Relaxed structures from a DFT study of an ordered alloy with In on 1 of 6 Ga sites in GaN (P63mc); wurtzite structure, neutral Ga5InN6 cell of symmetry P31m, in tension along [0001]

They can include metastable forms, forms that only their symmetry keeps from distorting, and reference structures, such as a clean host or a free molecule. Many lattices were held, and may come from another functional.

The crystal with its guest (Ga5InN6), relaxed in r2SCAN with its tensile strain held at 1% and its other strains free:
{"group": "P31m", "cell": {"a": 5.614, "c": 5.324}, "sites": [["Ga", "2b", "1/3", "2/3", 0.0004], ["Ga", "3c", 0, 0.3408, 0.4982], ["In", "1a", 0, 0, 0.0005], ["N", "1a", 0, 0, 0.5923], ["N", "2b", "1/3", "2/3", 0.6286], ["N", "3c", 0, 0.3594, 0.1309]]}

The crystal with its guest (Ga5InN6), relaxed in r2SCAN with its tensile strain held at 2.5% and its other strains free:
{"group": "P31m", "cell": {"a": 5.598, "c": 5.403}, "sites": [["Ga", "2b", "1/3", "2/3", 0.9998], ["Ga", "3c", 0, 0.3406, 0.4969], ["In", "1a", 0, 0, 0.9979], ["N", "1a", 0, 0, 0.5936], ["N", "2b", "1/3", "2/3", 0.6298], ["N", "3c", 0, 0.3591, 0.1322]]}

The crystal with its guest (Ga5InN6), relaxed in r2SCAN with its tensile strain held at 5% and its other strains free:
{"group": "P31m", "cell": {"a": 5.576, "c": 5.535}, "sites": [["Ga", "2b", "1/3", "2/3", 0.9994], ["Ga", "3c", 0, 0.3405, 0.4955], ["In", "1a", 0, 0, 0.9937], ["N", "1a", 0, 0, 0.5951], ["N", "2b", "1/3", "2/3", 0.631], ["N", "3c", 0, 0.3583, 0.134]]}

The crystal with its guest (Ga5InN6), relaxed in r2SCAN with its tensile strain held at 7.5% and its other strains free:
{"group": "P31m", "cell": {"a": 5.559, "c": 5.667}, "sites": [["Ga", "2b", "1/3", "2/3", 0.0002], ["Ga", "3c", 0, 0.3403, 0.4949], ["In", "1a", 0, 0, 0.9901], ["N", "1a", 0, 0, 0.5953], ["N", "2b", "1/3", "2/3", 0.6314], ["N", "3c", 0, 0.3574, 0.1349]]}

The crystal with its guest (Ga5InN6), relaxed in r2SCAN with its tensile strain held at 10% and its other strains free:
{"group": "P31m", "cell": {"a": 5.546, "c": 5.798}, "sites": [["Ga", "2b", "1/3", "2/3", 0.002], ["Ga", "3c", 0, 0.3401, 0.4948], ["In", "1a", 0, 0, 0.9875], ["N", "1a", 0, 0, 0.596], ["N", "2b", "1/3", "2/3", 0.6303], ["N", "3c", 0, 0.3564, 0.1352]]}

The crystal with its guest (Ga5InN6), relaxed in r2SCAN with its tensile strain held at 15% and its other strains free:
{"group": "P31m", "cell": {"a": 5.547, "c": 6.062}, "sites": [["Ga", "2b", "1/3", "2/3", 0.0251], ["Ga", "3c", 0, 0.3389, 0.4982], ["In", "1a", 0, 0, 0.9764], ["N", "1a", 0, 0, 0.5964], ["N", "2b", "1/3", "2/3", 0.6117], ["N", "3c", 0, 0.3497, 0.1323]]}

The crystal with its guest (Ga5InN6), relaxed in r2SCAN with its tensile strain held at 13.75% and its other strains free:
{"group": "P31m", "cell": {"a": 5.542, "c": 5.996}, "sites": [["Ga", "2b", "1/3", "2/3", 0.0138], ["Ga", "3c", 0, 0.3395, 0.4971], ["In", "1a", 0, 0, 0.9819], ["N", "1a", 0, 0, 0.5958], ["N", "2b", "1/3", "2/3", 0.621], ["N", "3c", 0, 0.3529, 0.1331]]}

The crystal with its guest (Ga5InN6), relaxed in r2SCAN with its tensile strain held at 12.5% and its other strains free:
{"group": "P31m", "cell": {"a": 5.541, "c": 5.93}, "sites": [["Ga", "2b", "1/3", "2/3", 0.0086], ["Ga", "3c", 0, 0.3397, 0.4959], ["In", "1a", 0, 0, 0.9838], ["N", "1a", 0, 0, 0.5962], ["N", "2b", "1/3", "2/3", 0.6251], ["N", "3c", 0, 0.3543, 0.1342]]}

The crystal with its guest (Ga5InN6), relaxed in PBEsol with its tensile strain held at 1% and its other strains free:
{"group": "P31m", "cell": {"a": 5.607, "c": 5.322}, "sites": [["Ga", "2b", "1/3", "2/3", 0.9999], ["Ga", "3c", 0, 0.3405, 0.4982], ["In", "1a", 0, 0, 0.0002], ["N", "1a", 0, 0, 0.5931], ["N", "2b", "1/3", "2/3", 0.6286], ["N", "3c", 0, 0.359, 0.131]]}

The crystal with its guest (Ga5InN6), relaxed in PBEsol with its tensile strain held at 2.5% and its other strains free:
{"group": "P31m", "cell": {"a": 5.591, "c": 5.401}, "sites": [["Ga", "2b", "1/3", "2/3", 0.9992], ["Ga", "3c", 0, 0.3405, 0.4971], ["In", "1a", 0, 0, 0.9974], ["N", "1a", 0, 0, 0.5942], ["N", "2b", "1/3", "2/3", 0.6299], ["N", "3c", 0, 0.3586, 0.1324]]}

The crystal with its guest (Ga5InN6), relaxed in PBEsol with its tensile strain held at 5% and its other strains free:
{"group": "P31m", "cell": {"a": 5.567, "c": 5.533}, "sites": [["Ga", "2b", "1/3", "2/3", 0.9987], ["Ga", "3c", 0, 0.3403, 0.4955], ["In", "1a", 0, 0, 0.9935], ["N", "1a", 0, 0, 0.5959], ["N", "2b", "1/3", "2/3", 0.6313], ["N", "3c", 0, 0.358, 0.1341]]}

The crystal with its guest (Ga5InN6), relaxed in PBEsol with its tensile strain held at 7.5% and its other strains free:
{"group": "P31m", "cell": {"a": 5.551, "c": 5.665}, "sites": [["Ga", "2b", "1/3", "2/3", 0.9991], ["Ga", "3c", 0, 0.3403, 0.4945], ["In", "1a", 0, 0, 0.99], ["N", "1a", 0, 0, 0.5964], ["N", "2b", "1/3", "2/3", 0.6319], ["N", "3c", 0, 0.3571, 0.1353]]}

The crystal with its guest (Ga5InN6), relaxed in PBEsol with its tensile strain held at 10% and its other strains free:
{"group": "P31m", "cell": {"a": 5.539, "c": 5.796}, "sites": [["Ga", "2b", "1/3", "2/3", 0.0012], ["Ga", "3c", 0, 0.3399, 0.4947], ["In", "1a", 0, 0, 0.988], ["N", "1a", 0, 0, 0.5974], ["N", "2b", "1/3", "2/3", 0.6302], ["N", "3c", 0, 0.3562, 0.1352]]}

The crystal with its guest (Ga5InN6), relaxed in PBEsol with its tensile strain held at 15% and its other strains free:
{"group": "P31m", "cell": {"a": 5.54, "c": 6.06}, "sites": [["Ga", "2b", "1/3", "2/3", 0.0191], ["Ga", "3c", 0, 0.339, 0.4985], ["In", "1a", 0, 0, 0.9793], ["N", "1a", 0, 0, 0.5966], ["N", "2b", "1/3", "2/3", 0.6162], ["N", "3c", 0, 0.3508, 0.132]]}

The crystal with its guest (Ga5InN6), relaxed in PBEsol with its tensile strain held at 13.75% and its other strains free:
{"group": "P31m", "cell": {"a": 5.533, "c": 5.994}, "sites": [["Ga", "2b", "1/3", "2/3", 0.0115], ["Ga", "3c", 0, 0.3394, 0.4966], ["In", "1a", 0, 0, 0.9818], ["N", "1a", 0, 0, 0.5969], ["N", "2b", "1/3", "2/3", 0.6226], ["N", "3c", 0, 0.3527, 0.1338]]}

The crystal with its guest (Ga5InN6), relaxed in PBEsol with its tensile strain held at 12.5% and its other strains free:
{"group": "P31m", "cell": {"a": 5.533, "c": 5.928}, "sites": [["Ga", "2b", "1/3", "2/3", 0.0066], ["Ga", "3c", 0, 0.3397, 0.4956], ["In", "1a", 0, 0, 0.9842], ["N", "1a", 0, 0, 0.597], ["N", "2b", "1/3", "2/3", 0.6264], ["N", "3c", 0, 0.3543, 0.1347]]}

The crystal with its guest (Ga5InN6), relaxed in PBEsol with its tensile strain held at 14.68% and its other strains free:
{"group": "P31m", "cell": {"a": 5.536, "c": 6.043}, "sites": [["Ga", "2b", "1/3", "2/3", 0.0142], ["Ga", "3c", 0, 0.3392, 0.4981], ["In", "1a", 0, 0, 0.9817], ["N", "1a", 0, 0, 0.5964], ["N", "2b", "1/3", "2/3", 0.62], ["N", "3c", 0, 0.3522, 0.1324]]}

The crystal with its guest (Ga5InN6), relaxed in PBEsol with its tensile strain held at 14.37% and its other strains free:
{"group": "P31m", "cell": {"a": 5.535, "c": 6.027}, "sites": [["Ga", "2b", "1/3", "2/3", 0.0149], ["Ga", "3c", 0, 0.3392, 0.4972], ["In", "1a", 0, 0, 0.9803], ["N", "1a", 0, 0, 0.597], ["N", "2b", "1/3", "2/3", 0.6197], ["N", "3c", 0, 0.3518, 0.1333]]}

The crystal with its guest (Ga5InN6), relaxed in RPBE with its tensile strain held at 1% and its other strains free:
{"group": "P31m", "cell": {"a": 5.716, "c": 5.422}, "sites": [["Ga", "2b", "1/3", "2/3", 0.0005], ["Ga", "3c", 0, 0.3405, 0.4983], ["In", "1a", 0, 0, 0.0005], ["N", "1a", 0, 0, 0.5932], ["N", "2b", "1/3", "2/3", 0.6284], ["N", "3c", 0, 0.3589, 0.1306]]}

The crystal with its guest (Ga5InN6), relaxed in RPBE with its tensile strain held at 2.5% and its other strains free:
{"group": "P31m", "cell": {"a": 5.701, "c": 5.503}, "sites": [["Ga", "2b", "1/3", "2/3", 0], ["Ga", "3c", 0, 0.3404, 0.4973], ["In", "1a", 0, 0, 0.9981], ["N", "1a", 0, 0, 0.5942], ["N", "2b", "1/3", "2/3", 0.6294], ["N", "3c", 0, 0.3585, 0.1317]]}

The crystal with its guest (Ga5InN6), relaxed in RPBE with its tensile strain held at 5% and its other strains free:
{"group": "P31m", "cell": {"a": 5.681, "c": 5.637}, "sites": [["Ga", "2b", "1/3", "2/3", 0.9999], ["Ga", "3c", 0, 0.3402, 0.496], ["In", "1a", 0, 0, 0.9946], ["N", "1a", 0, 0, 0.5954], ["N", "2b", "1/3", "2/3", 0.6304], ["N", "3c", 0, 0.3578, 0.1331]]}

The crystal with its guest (Ga5InN6), relaxed in RPBE with its tensile strain held at 7.5% and its other strains free:
{"group": "P31m", "cell": {"a": 5.666, "c": 5.771}, "sites": [["Ga", "2b", "1/3", "2/3", 0.0009], ["Ga", "3c", 0, 0.34, 0.4956], ["In", "1a", 0, 0, 0.9917], ["N", "1a", 0, 0, 0.596], ["N", "2b", "1/3", "2/3", 0.6302], ["N", "3c", 0, 0.357, 0.1337]]}

The crystal with its guest (Ga5InN6), relaxed in RPBE with its tensile strain held at 10% and its other strains free:
{"group": "P31m", "cell": {"a": 5.658, "c": 5.905}, "sites": [["Ga", "2b", "1/3", "2/3", 0.0041], ["Ga", "3c", 0, 0.3398, 0.4964], ["In", "1a", 0, 0, 0.9894], ["N", "1a", 0, 0, 0.5958], ["N", "2b", "1/3", "2/3", 0.6279], ["N", "3c", 0, 0.356, 0.1332]]}

The crystal with its guest (Ga5InN6), relaxed in RPBE with its tensile strain held at 15% and its other strains free:
{"group": "P31m", "cell": {"a": 5.67, "c": 6.174}, "sites": [["Ga", "2b", "1/3", "2/3", 0.0498], ["Ga", "3c", 0, 0.338, 0.4993], ["In", "1a", 0, 0, 0.9697], ["N", "1a", 0, 0, 0.5963], ["N", "2b", "1/3", "2/3", 0.5919], ["N", "3c", 0, 0.3442, 0.1302]]}

The crystal with its guest (Ga5InN6), relaxed in RPBE with its tensile strain held at 13.75% and its other strains free:
{"group": "P31m", "cell": {"a": 5.66, "c": 6.107}, "sites": [["Ga", "2b", "1/3", "2/3", 0.0228], ["Ga", "3c", 0, 0.3392, 0.5002], ["In", "1a", 0, 0, 0.9805], ["N", "1a", 0, 0, 0.5955], ["N", "2b", "1/3", "2/3", 0.6131], ["N", "3c", 0, 0.3509, 0.1299]]}

The crystal with its guest (Ga5InN6), relaxed in RPBE with its tensile strain held at 13.13% and its other strains free:
{"group": "P31m", "cell": {"a": 5.657, "c": 6.073}, "sites": [["Ga", "2b", "1/3", "2/3", 0.0176], ["Ga", "3c", 0, 0.3393, 0.4991], ["In", "1a", 0, 0, 0.9827], ["N", "1a", 0, 0, 0.5956], ["N", "2b", "1/3", "2/3", 0.6172], ["N", "3c", 0, 0.3522, 0.1309]]}

The crystal with its guest (Ga5InN6), relaxed in RPBE with its tensile strain held at 12.5% and its other strains free:
{"group": "P31m", "cell": {"a": 5.656, "c": 6.039}, "sites": [["Ga", "2b", "1/3", "2/3", 0.0133], ["Ga", "3c", 0, 0.3394, 0.4983], ["In", "1a", 0, 0, 0.9848], ["N", "1a", 0, 0, 0.596], ["N", "2b", "1/3", "2/3", 0.6204], ["N", "3c", 0, 0.3534, 0.1316]]}

The crystal with its guest (Ga5InN6), relaxed in RPBE with its tensile strain held at 12.16% and its other strains free:
{"group": "P31m", "cell": {"a": 5.656, "c": 6.021}, "sites": [["Ga", "2b", "1/3", "2/3", 0.012], ["Ga", "3c", 0, 0.3395, 0.498], ["In", "1a", 0, 0, 0.9856], ["N", "1a", 0, 0, 0.5957], ["N", "2b", "1/3", "2/3", 0.6214], ["N", "3c", 0, 0.3538, 0.132]]}

The crystal with its guest (Ga5InN6), relaxed in RPBE with its tensile strain held at 11.63% and its other strains free:
{"group": "P31m", "cell": {"a": 5.656, "c": 5.993}, "sites": [["Ga", "2b", "1/3", "2/3", 0.0096], ["Ga", "3c", 0, 0.3396, 0.4975], ["In", "1a", 0, 0, 0.9867], ["N", "1a", 0, 0, 0.5958], ["N", "2b", "1/3", "2/3", 0.6234], ["N", "3c", 0, 0.3544, 0.1323]]}
